Relaxed structures: I41/amd GdVO4(100) on I41/amd LuVO4(100)

1 cell of GdVO4(100) on 1 of LuVO4(100), with [001] along [001]; the film is strained by −1.9% and −3.0% in the plane and +1.5% along its normal. The learned potential PET-MAD placed the film on the substrate, for up to three pairs of terminations. DFT then relaxed up to 6 Å on each side of the interface, with the rest of the substrate held and the rest of the film rigid, and the same atoms of each slab alone.

The interface (12 Gd, 12 Lu, 96 O and 24 V atoms), relaxed in r2SCAN+rVV10:
144
Lattice="6.1948 0 0 0 6.9453 0 0 0 56" pbc="T T F"
O 5.841 0.002 7.229
O 5.006 3.467 7.229
O 3.526 1.289 8.361
O 1.124 2.176 8.358
V 6.175 3.471 8.404
O 1.127 4.762 8.356
O 3.53 5.65 8.357
V 4.675 6.943 8.406
Lu 3.127 3.471 8.564
Lu 1.526 6.943 8.564
O 5.135 3.471 9.79
O 5.713 6.94 9.793
O 2.656 3.472 10.685
O 1.995 6.941 10.687
V 3.088 -0.001 11.998
Lu 6.176 0.002 11.967
O 4.177 1.303 11.996
O 0.476 2.168 11.995
V 1.562 3.473 11.996
Lu 4.672 3.473 11.965
O 0.471 4.775 11.997
O 4.173 5.638 12.001
O 2.002 0 13.305
O 2.644 3.473 13.305
O 5.741 0 14.158
O 5.1 3.473 14.158
Lu 1.549 0 15.468
V 4.646 0 15.468
O 3.551 1.31 15.468
O 1.095 2.163 15.468
V 0 3.473 15.468
Lu 3.097 3.473 15.468
O 1.095 4.782 15.468
O 3.551 5.636 15.468
O 5.741 0 16.777
O 5.1 3.473 16.777
O 2.002 0 17.631
O 2.644 3.473 17.631
Lu 0 0 18.941
V 3.097 0 18.941
O 4.192 1.31 18.941
O 0.454 2.163 18.941
V 1.549 3.473 18.941
Lu 4.646 3.473 18.941
O 0.454 4.782 18.941
O 4.192 5.636 18.941
O 2.002 0 20.25
O 2.644 3.473 20.25
O 5.741 0 21.103
O 5.1 3.473 21.103
V 4.646 0 22.409
O 3.55 1.304 22.41
O 1.094 2.167 22.41
Lu 3.098 3.472 22.41
V 6.194 3.472 22.41
O 1.095 4.776 22.41
O 3.551 5.64 22.409
Lu 1.547 6.945 22.41
O 5.099 3.472 23.716
O 5.74 6.944 23.716
O 2.641 3.471 24.569
O 2.003 6.943 24.569
O 4.198 1.303 25.884
O 0.445 2.165 25.883
V 1.542 3.47 25.869
Lu 4.644 3.47 25.887
O 0.445 4.776 25.886
O 4.197 5.638 25.886
V 3.101 6.943 25.869
Lu 6.193 6.943 25.888
O 2.641 3.469 27.163
O 2.001 6.944 27.163
O 5.099 3.467 28.078
O 5.737 6.943 28.078
O 3.587 1.284 29.431
O 1.053 2.179 29.431
Gd 3.059 3.468 29.437
V 6.147 3.468 29.415
O 1.053 4.757 29.429
O 3.587 5.652 29.427
Gd 1.581 6.941 29.437
V 4.688 6.941 29.415
O 5.102 3.469 30.749
O 5.733 6.939 30.749
O 2.636 3.467 31.732
O 2.003 6.938 31.732
O 4.156 1.283 33.057
O 0.482 2.176 33.057
V 1.584 3.466 33.058
Gd 4.675 3.466 33.054
O 0.482 4.756 33.056
O 4.157 5.649 33.056
V 3.055 6.938 33.058
Gd 6.158 6.939 33.054
O 2.63 3.468 34.388
O 2.008 6.935 34.388
O 5.106 3.466 35.356
O 5.728 6.94 35.355
O 3.565 1.282 36.688
O 1.07 2.175 36.685
Gd 3.068 3.466 36.688
V 6.158 3.465 36.688
O 1.069 4.757 36.692
O 3.573 5.648 36.689
Gd 1.57 6.938 36.688
V 4.676 6.94 36.688
O 5.106 3.463 38.021
O 5.728 6.941 38.021
O 2.63 3.467 38.989
O 2.008 6.938 38.989
O 4.166 1.284 40.325
O 0.475 2.175 40.322
V 1.578 3.467 40.321
Gd 4.668 3.466 40.321
O 0.468 4.755 40.321
O 4.167 5.648 40.318
V 3.061 6.938 40.321
Gd 6.166 6.938 40.321
O 2.63 3.468 41.654
O 2.008 6.935 41.654
O 5.106 3.466 42.622
O 5.728 6.94 42.622
O 3.569 1.286 43.92
O 1.07 2.172 43.916
Gd 3.063 3.465 43.947
V 6.169 3.466 43.932
O 1.071 4.76 43.921
O 3.573 5.644 43.922
V 4.667 6.939 43.933
Gd 1.579 6.939 43.95
O 5.096 3.462 45.254
O 5.742 6.94 45.255
O 2.603 3.46 46.2
O 2.04 6.939 46.202
Gd 4.638 3.463 47.447
Gd 0.004 6.935 47.446
V 1.589 3.463 47.597
V 3.055 6.937 47.599
O 4.206 1.274 47.663
O 0.44 2.18 47.658
O 0.437 4.745 47.656
O 4.206 5.653 47.656
O 2.733 3.466 48.791
O 1.91 6.933 48.791

The strained slab of I41/amd GdVO4(100) alone (12 Gd, 48 O and 12 V atoms), relaxed in r2SCAN+rVV10:
72
Lattice="6.1948 0 0 0 6.9453 0 0 0 33.6" pbc="T T F"
O 5.005 3.459 6.444
O 5.826 6.934 6.444
O 3.548 1.27 7.596
O 1.087 2.178 7.597
V 6.133 3.46 7.65
O 1.087 4.742 7.595
O 3.548 5.651 7.595
V 4.697 6.933 7.649
Gd 3.082 3.46 7.805
Gd 1.553 6.933 7.805
O 5.137 3.461 9.055
O 5.693 6.933 9.055
O 2.646 3.462 10.031
O 1.989 6.934 10.031
Gd 4.684 3.462 11.335
Gd 6.145 6.935 11.335
O 4.146 1.281 11.369
O 0.488 2.17 11.369
V 1.583 3.462 11.36
O 0.487 4.754 11.367
O 4.147 5.643 11.368
V 3.051 6.934 11.36
O 2.628 3.465 12.684
O 2.006 6.932 12.683
O 5.103 3.462 13.652
O 5.725 6.936 13.651
O 3.563 1.279 14.983
O 1.067 2.172 14.98
Gd 3.066 3.462 14.984
V 6.156 3.462 14.984
O 1.066 4.753 14.987
O 3.57 5.644 14.985
Gd 1.568 6.935 14.984
V 4.673 6.937 14.984
O 5.103 3.459 16.316
O 5.725 6.937 16.317
O 2.628 3.463 17.284
O 2.006 6.935 17.285
O 4.164 1.281 18.62
O 0.473 2.172 18.617
V 1.576 3.464 18.617
Gd 4.665 3.462 18.617
O 0.465 4.752 18.616
O 4.165 5.644 18.613
V 3.058 6.935 18.617
Gd 6.163 6.935 18.617
O 2.628 3.465 19.95
O 2.006 6.932 19.949
O 5.103 3.462 20.918
O 5.725 6.936 20.917
O 3.566 1.282 22.215
O 1.068 2.169 22.211
Gd 3.06 3.462 22.243
V 6.167 3.463 22.228
O 1.068 4.757 22.217
O 3.571 5.641 22.217
Gd 1.577 6.935 22.245
V 4.665 6.936 22.229
O 5.093 3.458 23.549
O 5.739 6.937 23.55
O 2.601 3.457 24.495
O 2.037 6.935 24.498
Gd 4.636 3.46 25.743
Gd 0.001 6.931 25.742
V 1.587 3.459 25.892
V 3.052 6.933 25.895
O 4.204 1.271 25.959
O 0.438 2.176 25.954
O 0.435 4.742 25.951
O 4.203 5.65 25.951
O 2.73 3.463 27.086
O 1.907 6.93 27.086
